Relaxed structures from a DFT study of interstitial H in amorphous Ga-Zn oxide (Ga:Zn = 5:1)

They can include metastable forms and reference structures, such as a clean host or a free molecule. Learned potentials proposed many of the starting structures, and made any amorphous part.

A periodic cell (Ga60O102Zn12), relaxed in r2SCAN:
174
Lattice="12.8269 0 0 0 12.8269 0 0 0 12.8269" pbc="T T T"
O 5.348 6.1 0.108
Ga 5.061 12.798 0.225
Ga 1.543 4.087 0.298
O 8.082 5.157 0.278
O 2.408 8.846 0.306
Ga 8.426 9.045 0.419
Ga 6.276 4.618 0.649
O 6.613 2.806 0.73
O 10.246 8.855 0.764
Ga 3.84 9.92 0.795
Ga 1.282 11.784 0.773
O 11.165 1.017 0.889
O 12.571 4.924 0.941
O 0.07 10.358 0.962
O 12.701 7.624 1.157
O 3.784 0.759 1.348
O 2.205 5.58 1.344
Ga 5.696 7.662 1.323
Ga 11.016 10.518 1.301
Ga 0.145 1.782 1.365
Ga 3.556 2.526 1.469
O 6.37 12.507 1.473
Ga 1.123 8.951 1.623
O 9.289 11.246 1.646
Ga 11.106 4.175 1.788
O 7.444 8.212 1.785
O 2.626 11.068 1.777
Zn 7.119 1.396 2.02
O 1.784 2.935 1.954
Ga 8.592 4.869 2.049
O 0.795 0.191 2.119
Ga 0.607 6.212 2.092
O 4.943 9.494 2.246
O 4.532 3.891 2.328
O 10.148 5.81 2.339
O 9.447 3.264 2.352
Ga 10.368 1.57 2.477
O 6.866 5.049 2.543
O 11.963 2.763 2.624
Ga 3.544 5.523 2.555
O 4.725 6.867 2.672
Zn 5.719 11.257 2.807
O 1.615 7.817 3.034
O 8.764 0.8 3.127
O 11.596 10.677 3.15
Ga 8.795 11.776 3.317
Zn 2.922 12.709 3.268
Ga 7.753 8.834 3.534
Ga 12.635 12.157 3.494
O 6.762 2.337 3.714
Ga 5.902 3.921 3.663
O 12.55 5.785 3.661
O 7.36 10.657 3.661
O 11.372 0.61 3.825
Ga 10.756 6.785 3.833
Zn 4.631 8.451 3.844
Zn 1.855 3.32 3.936
O 9.472 8.334 3.933
O 4.422 11.791 4.116
O 2.867 5.092 4.249
O 3.013 1.771 4.267
O 11.888 8.195 4.328
O 6.464 8.187 4.647
Ga 10.738 9.665 4.553
Ga 0.78 7.628 4.686
O 1.2 12.093 4.659
Ga 8.265 1.861 4.778
O 9.611 11.166 4.857
Ga 11.854 1.961 4.995
O 0.273 3.304 5.049
O 10.08 2.492 5.333
O 5.493 4.766 5.286
O 10.548 5.63 5.334
O 3.678 7.72 5.299
Ga 12.387 4.981 5.545
Ga 3.918 5.89 5.552
O 8.005 0.32 5.757
O 1.346 9.083 5.802
Ga 4.905 11.806 5.851
Ga 3.51 1.72 6.004
O 0.718 6.365 6.067
O 7.58 2.941 6.218
Ga 8.253 11.281 6.179
O 4.993 0.748 6.429
O 12.153 0.741 6.436
Ga 7.036 8.018 6.371
O 11.216 9.823 6.425
Ga 0.931 12.642 6.373
O 7.707 6.258 6.523
Ga 3.091 9.012 6.507
Ga 6.888 4.565 6.637
O 8.412 9.24 6.614
O 6.465 11.152 6.662
O 3.993 10.53 6.846
Ga 9.56 5.967 6.889
Zn 6.788 1.242 7.008
Ga 0.11 9.704 6.999
O 2.267 0.797 7.067
Ga 10.068 3.07 7.085
Zn 10.579 0.058 7.198
O 11.765 4.001 7.209
O 3.224 3.066 7.291
O 4.06 5.941 7.397
Ga 9.974 8.906 7.527
O 5.724 8.442 7.594
O 0.851 11.271 7.611
O 9.289 11.64 7.72
O 9.106 4.424 7.827
Zn 1.124 7.127 7.837
O 10.392 7.202 7.822
O 2.82 8.153 8.117
O 9.946 1.629 8.227
Ga 4.159 4.305 8.196
Ga 5.739 10.3 8.171
O 6.042 4.247 8.285
O 0.023 8.665 8.492
Ga 4.485 7.52 8.645
Ga 2.354 1.78 8.669
Ga 12.653 4.128 8.818
O 7.028 1.048 8.879
O 1.013 5.539 8.857
O 10.054 9.498 9.328
O 7.221 10.13 9.349
O 4.798 11.551 9.269
Ga 8.839 10.928 9.378
Ga 8.729 1.085 9.509
O 0.945 2.789 9.473
Ga 1.173 11.485 9.45
O 1.49 0.417 9.729
Zn 5.394 0.489 9.706
O 3.914 1.797 9.729
Zn 9.492 4.116 9.76
O 3.523 4.437 9.936
Ga 6.488 4.998 9.938
Ga 11.807 9.318 9.853
O 5.404 6.492 9.972
O 12.243 11.136 9.972
O 11.36 4.256 10.118
O 4.819 8.936 10.135
Ga 2.071 5.517 10.339
O 8.21 5.463 10.254
O 2.182 10.294 10.399
O 9.039 12.359 10.5
Ga 3.99 10.553 10.558
O 8.76 2.49 10.793
O 11.453 1.117 10.949
Ga 0.503 1.548 10.912
O 2.825 7.081 10.929
Ga 4.236 3.054 11.029
Zn 6.724 9.249 11.006
O 6.018 3.675 11.168
O 12.485 8.481 11.309
Zn 1.639 8.615 11.347
Ga 11.794 12.17 11.441
Ga 4.59 7.235 11.513
O 5.751 0.961 11.638
O 0.882 4.987 11.596
Ga 8.751 6.269 11.806
O 8.003 7.917 11.83
Ga 7.195 2.148 11.917
Ga 11.81 4.798 11.853
O 10.627 6.33 11.971
O 0.66 12.582 12.104
Ga 10.243 1.884 12.246
O 7.725 10.488 12.34
O 4.302 11.236 12.301
O 10.602 11.271 12.402
O 0.634 2.47 12.52
O 3.35 3.353 12.606
O 5.141 8.617 12.646
Ga 8.817 11.951 12.596
O 10.65 3.616 12.749
Ga 11.46 7.801 12.684
O 8.595 0.973 12.819

A periodic cell (Ga60HO102Zn12, charge +1), relaxed in r2SCAN:
175
Lattice="12.8269 0 0 0 12.8269 0 0 0 12.8269" pbc="T T T"
O 5.375 6.107 0.107
O 8.099 5.154 0.201
Ga 5.096 12.769 0.246
Ga 1.514 4.074 0.293
O 2.401 8.834 0.333
Ga 8.445 9.186 0.511
Ga 6.312 4.604 0.581
O 10.282 8.847 0.649
O 6.702 2.789 0.728
Ga 1.294 11.761 0.779
O 11.25 1.048 0.929
Ga 3.849 9.892 0.851
O 0.045 10.348 0.897
O 12.476 4.808 0.995
O 12.703 7.582 1.098
O 3.811 0.762 1.348
O 2.179 5.56 1.343
Ga 5.741 7.625 1.329
Ga 10.996 10.467 1.302
Ga 0.196 1.796 1.419
Ga 3.559 2.525 1.477
O 6.37 12.479 1.546
Ga 1.082 8.937 1.597
O 7.439 8.29 1.83
O 9.212 10.843 1.816
O 2.599 11.029 1.812
Ga 8.691 4.834 1.919
Zn 7.049 1.384 2.05
O 1.784 2.934 1.965
O 0.839 0.178 2.135
Ga 0.59 6.202 2.071
O 4.556 3.896 2.303
O 4.961 9.532 2.314
Ga 11.342 4.36 2.413
O 10.102 5.925 2.399
Ga 10.403 1.605 2.47
O 9.653 3.373 2.518
O 6.949 5.043 2.462
Ga 3.548 5.51 2.529
O 4.728 6.857 2.671
O 12.057 2.664 2.82
Zn 5.712 11.272 2.913
O 8.783 0.809 3.017
O 1.515 7.756 3.028
O 11.704 10.599 3.136
Ga 8.786 11.8 3.299
Zn 2.895 12.713 3.267
Ga 12.668 12.135 3.484
Ga 5.959 3.99 3.61
O 12.436 5.521 3.561
Ga 7.725 8.882 3.574
O 6.804 2.395 3.698
O 11.322 0.506 3.821
Zn 4.626 8.437 3.85
Ga 10.598 6.822 3.935
O 7.368 10.717 3.913
Zn 1.84 3.336 3.955
O 9.449 8.395 4.008
O 2.874 5.085 4.232
O 4.353 11.783 4.151
O 2.982 1.777 4.256
O 11.863 8.105 4.394
Ga 10.783 9.672 4.499
Ga 8.276 1.882 4.75
Ga 0.807 7.677 4.725
O 6.451 8.162 4.662
O 1.198 12.075 4.686
Ga 11.885 1.912 4.93
O 9.691 11.245 4.86
O 0.301 3.264 5.144
O 10.097 2.424 5.35
O 5.525 4.769 5.262
O 3.634 7.703 5.281
O 10.522 5.572 5.36
O 7.863 0.272 5.54
Ga 3.936 5.871 5.534
Ga 12.381 4.941 5.592
O 1.357 9.105 5.801
Ga 4.766 11.805 5.896
Ga 3.441 1.758 6
O 0.715 6.34 6.013
Ga 8.054 11.231 6.008
O 7.599 2.896 6.247
O 12.072 0.639 6.386
O 4.883 0.746 6.447
Ga 7.002 7.984 6.392
O 11.247 9.967 6.386
Zn 10.619 12.242 6.407
Ga 0.911 12.645 6.393
Ga 3.104 8.976 6.529
O 7.684 6.23 6.58
O 8.37 9.243 6.556
Ga 6.869 4.518 6.655
O 6.343 11.16 6.671
Zn 6.71 1.174 6.867
Ga 9.53 5.934 6.931
O 3.892 10.536 6.918
Ga 0.14 9.733 7.005
O 2.197 0.853 7.074
Ga 10.133 3.076 7.061
O 11.789 3.995 7.246
O 3.201 3.086 7.31
O 4.089 5.933 7.376
Ga 9.968 8.928 7.418
O 9.165 11.701 7.519
O 5.669 8.444 7.582
O 0.863 11.282 7.643
O 10.425 7.239 7.698
O 9.133 4.373 7.846
Zn 1.113 7.096 7.819
O 2.804 8.111 8.129
Ga 4.141 4.317 8.218
Ga 5.683 10.301 8.193
O 10.039 1.646 8.337
O 6.027 4.216 8.313
O 12.822 8.63 8.428
O 6.964 0.859 8.713
Ga 2.357 1.798 8.689
Ga 4.475 7.492 8.659
H 10.849 1.474 8.851
Ga 12.656 4.139 8.878
O 1.007 5.545 8.878
Ga 8.806 10.933 9.144
O 10.076 9.552 9.194
O 7.216 10.103 9.293
O 4.775 11.536 9.318
Ga 8.581 1.058 9.431
O 0.925 2.761 9.495
Ga 1.211 11.473 9.479
Zn 5.359 0.492 9.71
O 1.545 0.402 9.758
O 3.926 1.834 9.752
Zn 9.46 4.114 9.841
Ga 11.801 9.287 9.799
O 3.465 4.462 9.942
Ga 6.488 4.997 9.954
O 5.378 6.476 9.98
O 12.28 11.084 10.007
O 11.341 4.235 10.124
O 8.198 5.536 10.218
O 4.847 8.922 10.181
O 9.039 12.318 10.338
Ga 2.019 5.545 10.396
O 2.201 10.273 10.426
O 8.513 2.501 10.58
Ga 4.007 10.533 10.623
O 11.476 1.052 10.893
Ga 0.543 1.509 10.942
Ga 4.196 3.119 11.037
O 2.819 7.087 10.963
Zn 6.787 9.24 10.978
O 5.97 3.734 11.242
O 12.486 8.443 11.245
Zn 1.631 8.613 11.367
Ga 4.593 7.26 11.53
Ga 11.831 12.109 11.461
O 5.834 0.88 11.64
O 0.811 4.997 11.637
Ga 8.738 6.339 11.783
Ga 7.209 2.145 11.898
Ga 11.704 4.702 11.94
O 10.606 6.302 11.944
O 7.998 7.986 11.917
O 0.677 12.574 12.115
Ga 8.775 11.988 12.237
Ga 10.353 1.817 12.266
O 7.69 10.545 12.308
O 4.292 11.225 12.356
O 0.61 2.454 12.535
O 10.553 11.404 12.493
O 3.313 3.352 12.618
O 10.422 3.561 12.578
Ga 11.466 7.756 12.617
O 8.676 0.955 12.673
O 5.107 8.614 12.715

A periodic cell (Ga60HO102Zn12, charge +1), relaxed in HSE06:
175
Lattice="12.8269 0 0 0 12.8269 0 0 0 12.8269" pbc="T T T"
O 5.397 6.112 0.093
O 8.117 5.17 0.205
Ga 5.101 12.769 0.245
Ga 1.5 4.068 0.298
O 2.383 8.88 0.342
Ga 8.45 9.194 0.513
Ga 6.337 4.612 0.557
O 10.289 8.854 0.632
O 6.717 2.798 0.714
Ga 1.293 11.757 0.802
O 11.249 1.059 0.949
Ga 3.85 9.906 0.857
O 0.049 10.346 0.941
O 12.464 4.797 0.993
O 12.701 7.56 1.076
O 3.84 0.792 1.343
Ga 5.739 7.624 1.321
Ga 10.992 10.465 1.311
Ga 0.196 1.795 1.435
O 2.165 5.546 1.356
Ga 3.556 2.542 1.463
Ga 1.061 8.908 1.589
O 6.365 12.487 1.55
O 7.432 8.302 1.823
O 9.208 10.813 1.829
O 2.643 11.091 1.8
Ga 8.693 4.838 1.922
Zn 7.053 1.391 2.048
O 1.784 2.929 1.967
O 0.823 0.176 2.148
Ga 0.577 6.19 2.069
O 4.545 3.894 2.315
O 4.958 9.536 2.316
Ga 11.342 4.36 2.418
O 6.949 5.036 2.446
O 10.096 5.919 2.419
Ga 10.403 1.61 2.488
O 9.662 3.376 2.499
Ga 3.542 5.506 2.53
O 4.722 6.852 2.653
O 12.055 2.668 2.826
Zn 5.717 11.268 2.914
O 8.788 0.803 3.017
O 1.49 7.751 3.025
O 11.679 10.622 3.142
Zn 2.933 12.724 3.243
Ga 8.786 11.797 3.293
Ga 12.661 12.142 3.5
Ga 5.961 3.994 3.597
O 12.429 5.522 3.557
Ga 7.73 8.883 3.567
O 6.822 2.412 3.69
O 11.324 0.522 3.836
Zn 4.65 8.421 3.845
Ga 10.594 6.824 3.942
O 7.374 10.715 3.913
Zn 1.847 3.331 3.963
O 9.449 8.395 4.009
O 2.878 5.087 4.233
O 4.365 11.79 4.156
O 2.965 1.764 4.283
O 11.858 8.11 4.374
Ga 10.777 9.674 4.494
Ga 0.792 7.681 4.722
O 6.471 8.155 4.659
O 1.16 12.055 4.72
Ga 8.265 1.887 4.763
Ga 11.878 1.925 4.94
O 9.684 11.246 4.856
O 0.289 3.275 5.138
O 5.53 4.78 5.244
O 3.648 7.703 5.281
O 10.087 2.433 5.361
O 10.53 5.585 5.372
O 7.868 0.276 5.543
Ga 3.942 5.873 5.525
Ga 12.379 4.946 5.595
O 1.357 9.09 5.811
Ga 4.763 11.793 5.898
Ga 3.426 1.739 6.021
O 0.703 6.346 6.008
Ga 8.052 11.228 6
O 7.567 2.898 6.243
O 12.059 0.657 6.395
Ga 7.014 7.98 6.388
O 11.25 9.949 6.371
Zn 10.594 12.271 6.378
Ga 0.889 12.654 6.411
O 4.868 0.728 6.452
Ga 3.105 8.963 6.529
Ga 6.853 4.521 6.647
O 7.682 6.222 6.577
O 8.376 9.24 6.552
O 6.344 11.152 6.66
Zn 6.696 1.169 6.865
Ga 9.524 5.929 6.937
O 3.903 10.516 6.911
Ga 0.14 9.741 6.998
O 2.174 0.857 7.096
Ga 10.156 3.077 7.074
O 11.804 3.99 7.249
O 3.211 3.068 7.329
O 4.091 5.924 7.363
Ga 9.973 8.929 7.411
O 9.164 11.699 7.503
O 5.688 8.439 7.586
O 10.393 7.24 7.712
O 0.845 11.286 7.655
O 9.143 4.365 7.84
Zn 1.11 7.093 7.82
O 2.819 8.093 8.124
Ga 4.133 4.321 8.217
Ga 5.697 10.298 8.185
O 10.039 1.651 8.35
O 6.017 4.227 8.309
O 12.818 8.633 8.414
Ga 4.49 7.485 8.647
O 6.96 0.836 8.707
Ga 2.353 1.797 8.708
H 10.847 1.458 8.85
Ga 12.662 4.141 8.884
O 1.007 5.549 8.89
Ga 8.815 10.937 9.124
O 10.092 9.568 9.177
O 7.233 10.102 9.276
O 4.793 11.518 9.319
Ga 8.569 1.06 9.427
O 0.916 2.754 9.502
Ga 1.216 11.474 9.487
Zn 5.355 0.487 9.716
O 1.538 0.4 9.774
O 3.914 1.829 9.777
Zn 9.455 4.109 9.846
Ga 11.808 9.287 9.788
O 3.452 4.462 9.936
Ga 6.481 4.996 9.952
O 5.363 6.467 9.974
O 12.294 11.075 10.026
O 11.339 4.259 10.111
O 8.187 5.533 10.225
O 4.865 8.911 10.194
O 9.044 12.317 10.318
Ga 2.015 5.548 10.408
O 2.221 10.274 10.412
O 8.469 2.507 10.552
Ga 4.025 10.523 10.625
O 11.486 1.038 10.911
Ga 0.54 1.506 10.953
Ga 4.187 3.133 11.036
O 2.812 7.081 10.99
Zn 6.818 9.24 10.958
O 5.955 3.744 11.243
O 12.484 8.45 11.239
Zn 1.638 8.626 11.368
Ga 4.592 7.266 11.524
Ga 11.848 12.099 11.475
O 5.847 0.873 11.642
O 0.806 4.983 11.639
Ga 8.741 6.345 11.776
Ga 7.212 2.138 11.894
Ga 11.697 4.704 11.93
O 10.606 6.306 11.938
O 8.007 7.99 11.918
O 0.684 12.558 12.132
Ga 8.789 11.99 12.207
Ga 10.372 1.804 12.283
O 7.713 10.548 12.297
O 4.314 11.221 12.351
O 0.613 2.439 12.548
O 10.416 3.552 12.532
O 10.562 11.422 12.513
O 8.689 0.953 12.642
O 3.3 3.363 12.613
Ga 11.464 7.759 12.602
O 5.075 8.605 12.728

A periodic cell (Ga60HO102Zn12, charge +1), relaxed in r2SCAN:
175
Lattice="12.8269 0 0 0 12.8269 0 0 0 12.8269" pbc="T T T"
O 10.477 3.543 0.075
O 5.416 6.031 0.126
Ga 5.015 12.746 0.206
Ga 1.535 4.102 0.276
O 2.412 8.722 0.25
O 8.117 5.102 0.421
Ga 8.458 9.153 0.515
O 10.305 8.795 0.585
O 6.657 2.75 0.726
Ga 6.315 4.572 0.785
Ga 3.827 9.805 0.757
O 0 10.402 0.815
Ga 1.262 11.811 0.79
O 11.183 1.004 0.966
O 12.6 4.948 0.953
O 12.744 7.706 1.138
O 3.701 0.695 1.329
O 2.269 5.591 1.295
Ga 5.765 7.611 1.31
Ga 10.989 10.417 1.275
Ga 0.105 1.81 1.39
O 6.308 12.405 1.446
Ga 3.499 2.475 1.452
Ga 1.176 9.104 1.58
Zn 7.232 1.232 1.839
O 7.451 8.224 1.83
O 9.172 10.659 1.776
O 2.435 10.807 1.779
O 1.738 2.949 1.964
Ga 0.757 6.373 2.045
Ga 8.701 4.557 2.103
O 0.828 0.22 2.155
O 4.521 3.843 2.295
O 4.897 9.468 2.254
Ga 11.599 4.5 2.41
Ga 10.343 1.539 2.514
Ga 3.595 5.506 2.516
O 10.124 5.632 2.567
O 11.895 2.757 2.732
O 6.947 4.814 2.651
O 4.822 6.799 2.678
Zn 5.653 11.204 2.804
O 8.742 0.585 2.968
O 9.124 2.968 2.967
O 1.628 7.869 3.016
O 11.672 10.643 3.122
Ga 8.72 11.614 3.248
Zn 2.835 12.818 3.393
O 12.597 5.655 3.528
Ga 12.632 12.162 3.504
Ga 7.726 8.818 3.575
O 6.421 2.06 3.664
Ga 5.818 3.841 3.709
Zn 4.643 8.395 3.828
O 7.252 10.629 3.803
O 11.366 0.606 3.869
Zn 1.862 3.403 3.944
Ga 10.66 6.81 3.954
O 9.459 8.309 4.001
O 4.391 11.891 4.081
H 5.878 1.469 4.219
O 2.863 5.134 4.203
O 3.01 1.858 4.296
O 11.911 8.135 4.3
Ga 10.771 9.66 4.512
Ga 8.472 1.981 4.634
Ga 0.852 7.735 4.693
O 6.451 8.115 4.673
O 1.215 12.157 4.668
O 9.616 11.133 4.791
Ga 11.921 1.972 5.002
O 0.298 3.36 5.089
O 5.404 4.738 5.291
O 3.617 7.738 5.272
O 10.626 5.621 5.417
O 10.196 2.504 5.456
O 8.089 0.431 5.625
Ga 3.867 5.914 5.556
Ga 12.441 5 5.701
O 1.373 9.179 5.783
Ga 4.923 11.868 5.806
O 7.511 3.04 5.909
Ga 3.506 1.784 6.039
O 0.777 6.415 6.025
Ga 8.255 11.348 6.078
O 5.084 0.873 6.205
Ga 7.038 8.014 6.395
O 11.23 9.797 6.373
Ga 0.98 12.654 6.412
O 12.227 0.781 6.46
O 7.716 6.249 6.545
Ga 3.128 9.058 6.497
Ga 6.852 4.588 6.583
O 8.396 9.254 6.607
O 6.489 11.278 6.657
O 4.029 10.586 6.8
Zn 6.88 1.317 6.884
Ga 9.547 5.915 6.953
Ga 0.111 9.729 6.99
Zn 10.62 0.082 7.148
O 2.362 0.755 7.103
Ga 10.23 3.073 7.196
O 3.192 3.09 7.33
O 11.848 4.059 7.331
O 4.039 5.968 7.398
Ga 9.979 8.879 7.463
O 5.691 8.474 7.568
O 0.807 11.293 7.643
O 9.292 11.688 7.617
O 10.377 7.185 7.836
O 9.114 4.353 7.861
Zn 1.176 7.147 7.852
O 2.84 8.209 8.103
Ga 5.761 10.338 8.123
O 6.052 4.246 8.248
Ga 4.159 4.337 8.201
O 10.017 1.601 8.259
O 0.024 8.657 8.446
Ga 2.341 1.769 8.706
Ga 4.488 7.557 8.683
O 7.018 1.078 8.76
O 1.032 5.568 8.874
Ga 12.676 4.168 8.981
O 10.084 9.522 9.245
Ga 8.837 10.909 9.225
O 7.238 10.093 9.286
O 4.826 11.54 9.269
Ga 8.7 1.118 9.443
O 0.97 2.8 9.546
Ga 1.156 11.472 9.488
O 1.419 0.415 9.717
Zn 5.418 0.494 9.668
O 3.902 1.754 9.743
Zn 9.484 4.125 9.841
Ga 11.812 9.271 9.825
O 3.523 4.43 9.941
Ga 6.504 4.968 9.934
O 5.434 6.473 9.962
O 12.255 11.076 10.081
O 11.347 4.162 10.241
O 4.861 8.915 10.16
O 8.2 5.447 10.362
Ga 2.07 5.512 10.374
O 2.203 10.274 10.372
O 8.983 12.339 10.373
Ga 4.012 10.528 10.55
O 8.702 2.462 10.756
Ga 0.464 1.545 10.942
O 2.885 7.07 10.865
O 11.421 1.07 11.001
Ga 4.206 3.041 11.014
Zn 6.806 9.177 10.956
O 5.998 3.606 11.11
O 12.526 8.351 11.207
Zn 1.659 8.58 11.298
Ga 4.627 7.184 11.523
Ga 11.809 12.133 11.53
O 5.772 0.881 11.624
O 0.85 4.99 11.599
Ga 7.152 2.157 11.86
Ga 8.729 6.259 11.94
Ga 11.7 4.663 12.035
O 10.608 6.249 12.036
O 7.969 7.905 11.961
O 0.676 12.641 12.128
Ga 8.724 11.969 12.248
Ga 10.242 1.85 12.297
O 7.693 10.483 12.264
O 4.23 11.188 12.317
O 0.536 2.516 12.541
O 10.502 11.409 12.514
O 3.307 3.297 12.594
Ga 11.533 7.719 12.616
O 5.134 8.554 12.674
O 8.571 0.919 12.783

A periodic cell (Ga60HO102Zn12, charge +1), relaxed in HSE06:
175
Lattice="12.8269 0 0 0 12.8269 0 0 0 12.8269" pbc="T T T"
O 10.479 3.533 0.045
O 5.439 6.027 0.113
O 2.409 8.734 0.244
Ga 5.012 12.744 0.196
Ga 1.524 4.101 0.281
O 8.141 5.119 0.446
Ga 8.467 9.156 0.514
O 10.313 8.804 0.565
O 6.677 2.76 0.715
Ga 6.345 4.58 0.772
Ga 3.828 9.803 0.753
O 12.824 10.41 0.838
Ga 1.259 11.816 0.809
O 12.594 4.95 0.946
O 11.183 1.011 0.983
O 12.754 7.712 1.119
O 3.7 0.707 1.296
O 2.259 5.583 1.305
Ga 5.769 7.605 1.297
Ga 10.988 10.415 1.278
Ga 0.1 1.814 1.401
Ga 3.487 2.477 1.436
O 6.291 12.417 1.447
Ga 1.182 9.111 1.574
Zn 7.225 1.234 1.841
O 7.447 8.229 1.82
O 9.179 10.629 1.791
O 2.432 10.799 1.771
O 1.735 2.947 1.969
Ga 0.756 6.387 2.037
Ga 8.698 4.56 2.131
O 0.82 0.222 2.167
O 4.893 9.47 2.246
O 4.504 3.83 2.304
Ga 11.612 4.514 2.415
Ga 10.34 1.545 2.525
Ga 3.593 5.497 2.511
O 6.939 4.806 2.645
O 10.123 5.618 2.598
O 11.883 2.771 2.723
O 4.818 6.792 2.654
Zn 5.644 11.204 2.801
O 8.746 0.579 2.952
O 9.112 2.963 2.986
O 1.611 7.88 3.013
O 11.659 10.661 3.13
Ga 8.716 11.614 3.237
Zn 2.819 12.82 3.447
O 12.598 5.679 3.515
Ga 12.62 12.172 3.512
Ga 7.734 8.822 3.561
O 6.416 2.067 3.668
Ga 5.806 3.841 3.699
Zn 4.667 8.379 3.816
O 7.251 10.628 3.785
O 11.372 0.628 3.875
Zn 1.865 3.406 3.952
Ga 10.663 6.812 3.962
O 9.46 8.307 3.996
O 4.388 11.892 4.088
H 5.873 1.473 4.212
O 2.874 5.134 4.203
O 2.987 1.851 4.333
O 11.904 8.143 4.296
Ga 10.763 9.664 4.506
Ga 8.47 1.993 4.646
Ga 0.838 7.738 4.687
O 6.472 8.112 4.665
O 1.193 12.158 4.686
O 9.602 11.129 4.782
Ga 11.913 1.984 5.016
O 0.277 3.378 5.075
O 5.409 4.742 5.278
O 3.637 7.738 5.269
O 10.634 5.635 5.431
O 10.191 2.508 5.474
Ga 3.876 5.917 5.548
O 8.083 0.437 5.612
Ga 12.437 5.005 5.721
O 1.377 9.166 5.79
Ga 4.923 11.857 5.807
O 7.504 3.043 5.915
O 0.768 6.419 6.019
Ga 3.5 1.772 6.066
Ga 8.256 11.357 6.071
O 5.068 0.855 6.214
Ga 7.05 8.013 6.386
O 11.234 9.792 6.361
Ga 0.967 12.662 6.427
O 12.224 0.792 6.463
O 7.716 6.243 6.541
Ga 3.134 9.046 6.494
Ga 6.842 4.591 6.577
O 8.401 9.25 6.604
O 6.493 11.269 6.644
O 4.039 10.569 6.794
Zn 6.867 1.314 6.873
Ga 9.542 5.918 6.958
Ga 0.112 9.732 6.983
O 2.344 0.759 7.124
Zn 10.615 0.103 7.161
Ga 10.237 3.08 7.209
O 11.86 4.05 7.339
O 3.206 3.075 7.354
O 4.044 5.96 7.385
Ga 9.983 8.884 7.454
O 5.709 8.47 7.567
O 0.79 11.297 7.647
O 9.294 11.688 7.603
O 10.357 7.193 7.838
O 9.128 4.36 7.867
Zn 1.176 7.142 7.85
O 2.855 8.191 8.094
Ga 5.776 10.334 8.116
Ga 4.158 4.342 8.202
O 6.049 4.258 8.246
O 10.006 1.61 8.266
O 0.022 8.658 8.432
O 7.011 1.057 8.746
Ga 2.338 1.766 8.728
Ga 4.504 7.556 8.674
O 1.03 5.567 8.884
Ga 12.681 4.166 8.992
O 10.098 9.537 9.227
Ga 8.844 10.911 9.206
O 7.252 10.091 9.275
O 4.843 11.523 9.268
Ga 8.684 1.119 9.438
Ga 1.157 11.472 9.491
O 0.959 2.787 9.551
O 1.415 0.411 9.733
Zn 5.413 0.49 9.673
O 3.889 1.746 9.772
Ga 11.817 9.27 9.813
Zn 9.476 4.123 9.853
O 3.513 4.429 9.934
Ga 6.499 4.965 9.937
O 5.423 6.463 9.956
O 12.268 11.065 10.098
O 11.345 4.179 10.235
O 4.871 8.903 10.162
O 8.188 5.44 10.385
Ga 2.067 5.511 10.382
O 2.218 10.274 10.352
O 8.986 12.336 10.353
Ga 4.023 10.517 10.545
O 8.672 2.462 10.735
O 2.882 7.06 10.882
Zn 6.831 9.177 10.946
O 11.429 1.057 11.016
Ga 0.463 1.539 10.955
Ga 4.196 3.054 11.015
O 5.985 3.603 11.104
O 12.524 8.351 11.194
Zn 1.662 8.585 11.293
Ga 4.626 7.186 11.515
Ga 11.823 12.123 11.542
O 5.791 0.868 11.623
O 0.847 4.973 11.597
Ga 7.151 2.154 11.853
Ga 8.736 6.261 11.947
Ga 11.695 4.665 12.029
O 10.612 6.253 12.038
O 7.981 7.907 11.961
O 0.683 12.632 12.14
Ga 8.736 11.972 12.222
Ga 10.256 1.834 12.309
O 7.713 10.486 12.26
O 4.24 11.178 12.31
O 10.506 11.424 12.527
O 0.544 2.503 12.553
O 3.297 3.31 12.592
Ga 11.539 7.724 12.605
O 5.122 8.54 12.674
O 8.584 0.917 12.757
